Relaxed surfaces of Sc2ZrO (Cmmm)

Miller indices refer to the conventional cell with roughly a = 4.8 Å, b = 9.2 Å, c = 3.2 Å. A slab's termination, or an adsorbate's site, needn't be the most stable one. Unless it was free, the lattice is the bulk crystal's, which may come from another functional.

A (100) slab (3 O, 6 Sc and 3 Zr atoms), relaxed in RPBE:
12
Lattice="3.2251 0 0 0 9.1635 0 0 0 19.9395" pbc="T T F"
O 1.613 0 7.36
Sc 0 1.498 7.518
Sc 0 7.666 7.518
Zr 1.613 4.582 7.643
Zr 1.613 0 9.97
Sc 0 3.097 9.97
O 1.613 4.582 9.97
Sc 0 6.067 9.97
Zr 1.613 4.582 12.296
Sc 0 1.498 12.421
Sc 0 7.666 12.421
O 1.613 0 12.579

A (100) slab with H added as an adsorbate (1 H, 6 O, 12 Sc and 6 Zr atoms), relaxed in RPBE with the first 16 atoms held:
25
Lattice="6.4502 0 0 0 9.1635 0 0 0 19.9395" pbc="T T F"
O 1.613 0 6.11
O 4.838 0 6.11
Sc 0 1.498 6.268
Sc 3.225 1.498 6.268
Sc 0 7.666 6.268
Sc 3.225 7.666 6.268
Zr 1.613 4.582 6.393
Zr 4.838 4.582 6.393
Zr 1.613 0 8.72
Zr 4.838 0 8.72
Sc 0 3.097 8.72
Sc 3.225 3.097 8.72
O 1.613 4.582 8.72
O 4.838 4.582 8.72
Sc 0 6.067 8.72
Sc 3.225 6.067 8.72
Zr 1.613 4.582 11.02
Sc 0.004 1.447 11.146
Sc 3.223 1.447 11.147
Zr 4.838 4.716 11.057
Sc 3.253 7.603 11.237
Sc 6.425 7.604 11.237
O 4.839 0.019 11.346
O 1.614 9.126 11.32
H 4.839 6.489 12.17

A (100) slab with H added as an adsorbate (1 H, 6 O, 12 Sc and 6 Zr atoms), relaxed in RPBE with the first 16 atoms held:
25
Lattice="6.4502 0 0 0 9.1635 0 0 0 19.9395" pbc="T T F"
O 1.613 0 6.11
O 4.838 0 6.11
Sc 0 1.498 6.268
Sc 3.225 1.498 6.268
Sc 0 7.666 6.268
Sc 3.225 7.666 6.268
Zr 1.613 4.582 6.393
Zr 4.838 4.582 6.393
Zr 1.613 0 8.72
Zr 4.838 0 8.72
Sc 0 3.097 8.72
Sc 3.225 3.097 8.72
O 1.613 4.582 8.72
O 4.838 4.582 8.72
Sc 0 6.067 8.72
Sc 3.225 6.067 8.72
Zr 1.533 4.625 11.049
Zr 4.918 4.625 11.049
Sc 0 1.449 11.156
Sc 3.225 1.482 11.159
Sc 0 7.562 11.247
Sc 3.225 7.679 11.169
O 1.603 9.149 11.349
O 4.847 9.149 11.349
H 0 5.609 12.207

A (100) slab with OH added as an adsorbate (1 H, 7 O, 12 Sc and 6 Zr atoms), relaxed in RPBE with the first 16 atoms held:
26
Lattice="6.4502 0 0 0 9.1635 0 0 0 19.9395" pbc="T T F"
O 1.613 0 6.11
O 4.838 0 6.11
Sc 0 1.498 6.268
Sc 3.225 1.498 6.268
Sc 0 7.666 6.268
Sc 3.225 7.666 6.268
Zr 1.613 4.582 6.393
Zr 4.838 4.582 6.393
Zr 1.613 0 8.72
Zr 4.838 0 8.72
Sc 0 3.097 8.72
Sc 3.225 3.097 8.72
O 1.613 4.582 8.72
O 4.838 4.582 8.72
Sc 0 6.067 8.72
Sc 3.225 6.067 8.72
Zr 1.613 4.561 11.007
Zr 4.837 4.684 11.034
Sc 0.002 1.472 11.157
Sc 3.223 1.472 11.158
O 4.838 0.075 11.343
Sc 3.227 7.611 11.276
Sc 6.449 7.611 11.276
O 1.613 9.143 11.324
O 4.839 6.507 12.396
H 4.838 6.37 13.36

A (100) slab with OH added as an adsorbate (1 H, 7 O, 12 Sc and 6 Zr atoms), relaxed in RPBE with the first 16 atoms held:
26
Lattice="6.4502 0 0 0 9.1635 0 0 0 19.9395" pbc="T T F"
O 1.613 0 6.11
O 4.838 0 6.11
Sc 0 1.498 6.268
Sc 3.225 1.498 6.268
Sc 0 7.666 6.268
Sc 3.225 7.666 6.268
Zr 1.613 4.582 6.393
Zr 4.838 4.582 6.393
Zr 1.613 0 8.72
Zr 4.838 0 8.72
Sc 0 3.097 8.72
Sc 3.225 3.097 8.72
O 1.613 4.582 8.72
O 4.838 4.582 8.72
Sc 0 6.067 8.72
Sc 3.225 6.067 8.72
Zr 1.583 4.599 11.038
Zr 4.867 4.599 11.038
Sc 3.225 7.72 11.124
Sc 0 1.445 11.151
Sc 3.225 1.53 11.194
Sc 0 7.563 11.298
O 1.597 9.145 11.354
O 4.853 9.145 11.354
O 0 5.66 12.42
H 0 5.535 13.386

A (221) slab (7 O, 14 Sc and 7 Zr atoms), relaxed in r2SCAN:
28
Lattice="5.1582 0 0 2.2725 7.6883 0 0 0 26.2959" pbc="T T F"
Sc 3.592 7.565 7.547
Sc 4.038 3.032 7.997
Zr 6.4 5.226 8.04
O 5.231 1.353 8.157
Sc 1.44 2.333 9.391
Zr 3.981 0.073 9.506
O 5.171 3.93 9.561
Sc 3.859 5.695 9.876
Sc 6.43 4.966 11.095
Zr 4.005 2.839 11.383
O 5.147 6.65 11.396
Sc 1.603 0.635 11.725
Sc 6.456 7.6 12.837
O 2.886 1.605 13.148
Zr 4.022 5.45 13.148
Sc 1.588 3.299 13.459
Sc 4.168 2.576 14.571
Zr 1.766 0.371 14.913
O 2.897 4.249 14.9
Sc 6.773 5.933 15.201
Sc 4.185 5.204 16.42
O 2.873 6.969 16.735
Zr 1.79 3.138 16.79
Sc 4.332 0.878 16.905
O 5.699 1.858 18.138
Sc 1.733 0.178 18.299
Zr 6.803 5.673 18.256
Sc 4.452 3.334 18.749

A (130) slab (6 O, 12 Sc and 6 Zr atoms), relaxed in r2SCAN with the first 8 atoms held:
24
Lattice="3.1949 0 0 0 8.573 0 0 0 29.1959" pbc="T T F"
Sc 0 7.427 12.645
Zr 1.597 1.682 12.692
Sc 0 4.51 12.739
O 1.597 3.733 13.978
Sc 0 2.956 15.218
Sc 0 0.039 15.312
Zr 1.597 5.784 15.265
O 1.597 7.835 16.551
Sc 0 4.651 7.516
Sc 0 7.684 7.519
Zr 1.597 1.955 7.833
O 1.597 4.104 8.856
Zr 1.597 6.199 9.935
Sc 0 3.367 10.132
Sc 0 0.423 10.183
O 1.597 8.19 11.404
Sc 0 4.082 17.822
Sc 0 7.032 17.762
Zr 1.597 1.271 17.991
O 1.597 3.354 19.105
Zr 1.597 5.513 20.168
Sc 0 2.808 20.416
Sc 0 8.219 20.642
O 1.597 7.199 21.326

A (150) slab (14 O, 28 Sc and 14 Zr atoms), relaxed in r2SCAN:
56
Lattice="3.1949 0 0 0 25.8668 0 0 0 26.9364" pbc="T T F"
O 1.597 0.578 7.638
Sc 0 5.371 8.204
Sc 0 18.401 8.2
Sc 0 25.489 8.433
Zr 1.597 2.43 8.542
Zr 1.597 15.474 8.569
Sc 0 12.388 8.679
Sc 0 22.163 9.25
Sc 0 9.179 9.308
O 1.597 4.695 9.419
O 1.597 17.668 9.412
Zr 1.597 6.731 10.491
Zr 1.597 19.711 10.471
O 1.597 21.994 10.707
Sc 0 4.051 10.798
O 1.597 9.025 10.765
Sc 0 17.031 10.794
Sc 0 1.199 11.122
Sc 0 14.141 11.068
Zr 1.597 11.315 11.221
Zr 1.597 24.27 11.169
Sc 0 8.692 12.241
Sc 0 21.706 12.186
O 1.597 0.45 12.385
O 1.597 13.436 12.374
Sc 0 5.874 13.227
Sc 0 18.895 13.226
Zr 1.597 15.871 13.445
Zr 1.597 2.918 13.492
Sc 0 12.914 13.709
Sc 0 25.761 13.71
O 1.597 5.352 14.562
O 1.597 18.339 14.551
Sc 0 10.097 14.695
Sc 0 22.95 14.751
Zr 1.597 7.474 15.716
Sc 0 17.59 15.814
Zr 1.597 20.385 15.767
Sc 0 4.648 15.868
Sc 0 1.758 16.143
Sc 0 14.738 16.138
O 1.597 9.764 16.171
O 1.597 22.661 16.23
Zr 1.597 12.057 16.445
Zr 1.597 24.945 16.465
O 1.597 1.12 17.525
O 1.597 14.093 17.517
Sc 0 9.61 17.628
Sc 0 22.492 17.686
Sc 0 6.401 18.257
Zr 1.597 3.315 18.367
Zr 1.597 16.358 18.394
Sc 0 19.167 18.504
Sc 0 0.387 18.737
Sc 0 13.418 18.732
O 1.597 18.211 19.298

A (132) slab (16 O, 32 Sc and 16 Zr atoms), relaxed in r2SCAN:
64
Lattice="6.0675 0 0 1.0426 17.1142 0 0 0 25.9065" pbc="T T F"
Sc 6.051 13.389 7.591
Sc 6.06 16.427 7.592
Zr 2.739 15.021 7.806
O 0.774 0.001 8.22
O 1.571 9.023 8.517
Sc 3.53 8.994 8.844
Sc 3.179 3.568 8.869
Sc 3.588 12.085 8.903
Sc 2.699 0.617 8.966
Zr 6.477 10.611 8.998
Zr 5.88 1.965 9.09
O 4.991 4.137 9.512
O 5.532 12.772 9.561
Sc 1.098 7.747 10.099
Zr 4.495 14.856 10.076
Sc 0.8 4.754 10.271
Sc 1.442 13.405 10.312
Sc 1.625 16.305 10.324
Zr 3.997 6.197 10.384
O 3.03 8.404 10.801
O 3.585 16.971 10.993
Zr 1.506 1.972 11.529
Sc 4.461 0.516 11.619
Sc 4.722 3.385 11.622
Sc 5.003 9.074 11.59
Zr 2.08 10.551 11.638
Sc 5.244 12.007 11.6
O 0.628 4.078 12.311
O 1.093 12.65 12.3
Zr 5.62 6.185 12.838
Sc 2.55 4.786 12.942
Sc 2.788 7.683 12.864
Sc 3.052 13.248 13.043
Sc 3.289 16.145 12.965
Zr 6.288 14.746 13.068
O 4.747 8.282 13.607
O 5.212 16.853 13.596
Sc 0.075 0.433 14.285
Sc 0.336 3.302 14.287
Sc 0.596 8.924 14.307
Zr 3.76 10.381 14.268
Sc 0.837 11.857 14.316
Zr 3.291 1.846 14.378
O 2.255 3.96 14.913
O 2.81 12.528 15.106
Zr 1.843 14.735 15.523
Sc 4.215 4.627 15.582
Sc 4.398 7.527 15.595
Sc 5.04 16.178 15.636
Zr 1.345 6.075 15.83
Sc 4.742 13.185 15.807
O 6.375 8.16 16.345
O 6.916 16.794 16.395
Zr 4.984 1.853 16.816
Sc 2.098 3.201 16.941
Zr 5.43 10.321 16.908
Sc 1.619 0.25 17.038
Sc 2.251 8.846 17.004
Sc 2.31 11.937 17.062
O 4.269 11.909 17.39
O 4.023 3.817 17.687
Zr 3.101 5.91 18.101
Sc 5.847 4.505 18.315
Sc 5.857 7.542 18.315

A (310) slab (14 O, 28 Sc and 14 Zr atoms), relaxed in r2SCAN:
56
Lattice="3.1949 0 0 0 27.7543 0 0 0 26.1246" pbc="T T F"
Zr 1.597 0.288 7.77
Sc 0 25.26 7.972
Sc 0 10.904 8.136
O 1.597 9.523 8.164
O 1.597 23.731 8.151
Sc 0 22.336 8.535
Sc 0 8.069 8.596
Zr 1.597 19.305 9.165
Zr 1.597 5.288 9.321
Sc 0 2.258 9.603
Sc 0 16.219 9.606
O 1.597 14.79 9.74
O 1.597 0.834 9.985
Sc 0 13.269 9.983
Sc 0 27.137 10.255
Zr 1.597 24.185 10.618
Zr 1.597 10.139 10.654
Sc 0 21.123 11.174
Sc 0 7.153 11.345
O 1.597 19.684 11.442
O 1.597 5.718 11.635
Sc 0 18.246 11.653
Sc 0 4.274 11.83
Zr 1.597 15.094 12.141
Zr 1.597 1.259 12.327
Sc 0 12.095 12.728
Sc 0 25.968 12.858
O 1.597 10.659 13.062
O 1.597 24.536 13.062
Sc 0 23.105 13.267
Sc 0 9.223 13.397
Zr 1.597 20.06 13.797
Zr 1.597 6.225 13.984
Sc 0 17.045 14.294
Sc 0 3.073 14.472
O 1.597 15.6 14.49
O 1.597 1.634 14.683
Sc 0 14.165 14.78
Sc 0 0.196 14.95
Zr 1.597 11.18 15.47
Zr 1.597 24.888 15.506
Sc 0 21.936 15.87
Sc 0 8.05 16.141
O 1.597 20.484 16.139
O 1.597 6.529 16.385
Sc 0 5.1 16.518
Sc 0 19.061 16.522
Zr 1.597 16.031 16.803
Zr 1.597 2.014 16.959
Sc 0 13.25 17.528
Sc 0 26.737 17.589
Sc 0 10.415 17.989
O 1.597 11.796 17.96
O 1.597 25.342 17.974
Sc 0 23.813 18.153
Zr 1.597 21.031 18.355

A (310) slab (7 O, 14 Sc and 7 Zr atoms), relaxed in r2SCAN with the first 10 atoms held:
28
Lattice="3.1949 0 0 0 13.8772 0 0 0 25.5851" pbc="T T F"
Sc 0 7.192 11.218
O 1.597 5.752 11.473
Sc 0 4.312 11.728
Zr 1.597 1.267 12.268
Sc 0 12.099 12.807
O 1.597 10.659 13.062
Sc 0 9.219 13.317
Zr 1.597 6.174 13.857
Sc 0 3.13 14.396
O 1.597 1.689 14.652
Zr 1.597 0.241 7.728
Sc 0 11.316 7.988
O 1.597 9.789 8.178
Sc 0 8.392 8.571
Zr 1.597 5.347 9.21
Sc 0 2.259 9.528
O 1.597 0.83 9.935
Sc 0 13.247 10.215
Zr 1.597 10.251 10.637
Sc 0 0.256 14.88
Zr 1.597 11.092 15.496
Sc 0 8.043 16.053
O 1.597 6.541 16.284
Sc 0 5.125 16.452
Zr 1.597 2.097 16.918
Sc 0 13.159 17.595
Sc 0 10.322 18.014
O 1.597 11.697 18.007

A (061) slab (8 O, 16 Sc and 8 Zr atoms), relaxed in r2SCAN:
32
Lattice="4.8419 0 0 2.421 10.6119 0 0 0 25.8699" pbc="T T F"
Sc 4.842 3.546 7.64
O 4.842 5.563 8.045
Zr 2.421 5.456 8.413
Sc 4.842 7.583 8.716
Sc 4.842 0.166 8.845
O 4.842 2.345 9.35
Zr 2.421 2.68 9.555
Sc 4.842 4.624 10.181
Sc 2.421 8.102 10.324
O 2.421 10.251 10.84
Zr 4.842 10.097 10.872
Sc 4.842 1.673 11.461
Sc 2.421 5.214 11.604
Zr 4.842 7.378 12.233
O 2.421 7.267 12.294
Sc 2.421 9.415 12.891
Sc 2.421 2.315 12.979
Zr 4.842 4.352 13.637
O 2.421 4.463 13.576
Sc 2.421 6.516 14.266
Sc 4.842 10.056 14.409
O 2.421 1.479 15.03
Zr 4.842 1.632 14.998
Sc 2.421 3.627 15.546
Sc 4.842 7.106 15.689
Zr 2.421 9.049 16.315
O 4.842 9.385 16.52
Sc 2.421 0.952 17.025
Sc 4.842 4.147 17.154
Zr 2.421 6.274 17.457
O 4.842 6.167 17.825
Sc 4.842 8.184 18.23

A (171) slab (18 O, 36 Sc and 18 Zr atoms), relaxed in r2SCAN:
72
Lattice="5.801 0 0 0.7152 20.7711 0 0 0 25.5258" pbc="T T F"
O 6.221 19.618 7.645
Sc 5.618 4.934 8.106
Sc 3.03 15.307 8.095
Sc 0.039 0.72 8.273
Sc 3.353 11.26 8.304
Zr 1.86 18.368 8.36
Zr 4.464 7.952 8.493
O 3.945 17.088 8.645
O 0.679 6.724 8.726
Sc 3.475 2.643 9.03
Sc 4.794 18.999 9.029
Sc 0.942 13.007 9.053
Sc 1.519 8.615 9.305
Zr 2.748 5.812 9.385
Zr 5.965 16.144 9.391
O 4.592 4.394 9.836
O 2.05 14.769 9.847
Sc 2.1 0.09 10.295
Sc 5.313 10.493 10.299
Zr 0.772 3.11 10.405
Zr 4.031 13.5 10.4
Sc 5.587 6.203 10.707
Sc 3.034 16.628 10.654
O 2.888 2.02 10.96
O 6.148 12.4 10.988
Zr 4.931 0.805 11.426
Sc 0.918 18.516 11.404
Sc 3.517 8.114 11.483
Zr 2.376 11.16 11.459
Sc 3.757 3.822 11.754
Sc 1.212 14.212 11.754
O 1.841 20.35 12.143
O 4.404 9.963 12.191
Sc 1.804 5.751 12.698
Sc 5.049 16.137 12.675
Sc 1.977 1.44 12.827
Zr 0.64 8.8 12.757
Zr 3.855 19.163 12.768
Sc 5.247 11.825 12.851
O 5.892 17.999 13.335
O 2.654 7.612 13.382
Sc 5.824 3.369 13.771
Sc 3.283 13.75 13.772
Sc 0.979 19.848 14.043
Zr 4.65 6.386 14.1
Sc 3.578 9.446 14.122
Zr 2.12 16.802 14.066
O 4.149 15.563 14.538
O 0.893 5.171 14.566
Sc 3.994 0.988 14.819
Sc 1.462 11.334 14.872
Zr 3.008 4.081 15.121
Zr 6.265 14.462 15.126
Sc 1.68 7.101 15.231
Sc 4.984 17.469 15.227
O 4.989 2.797 15.69
O 2.445 13.193 15.678
Zr 1.033 1.379 16.141
Zr 4.331 11.818 16.135
Sc 2.976 19.348 16.221
Sc 0.305 4.548 16.496
Sc 5.503 8.963 16.497
Sc 3.554 14.955 16.473
O 3.101 0.467 16.8
O 0.55 10.874 16.881
Zr 5.832 20.01 17.033
Zr 2.635 9.594 17.166
Sc 1.143 16.702 17.222
Sc 3.742 6.471 17.253
Sc 3.963 2.257 17.42
Sc 1.466 12.655 17.431
O 4.076 8.344 17.88
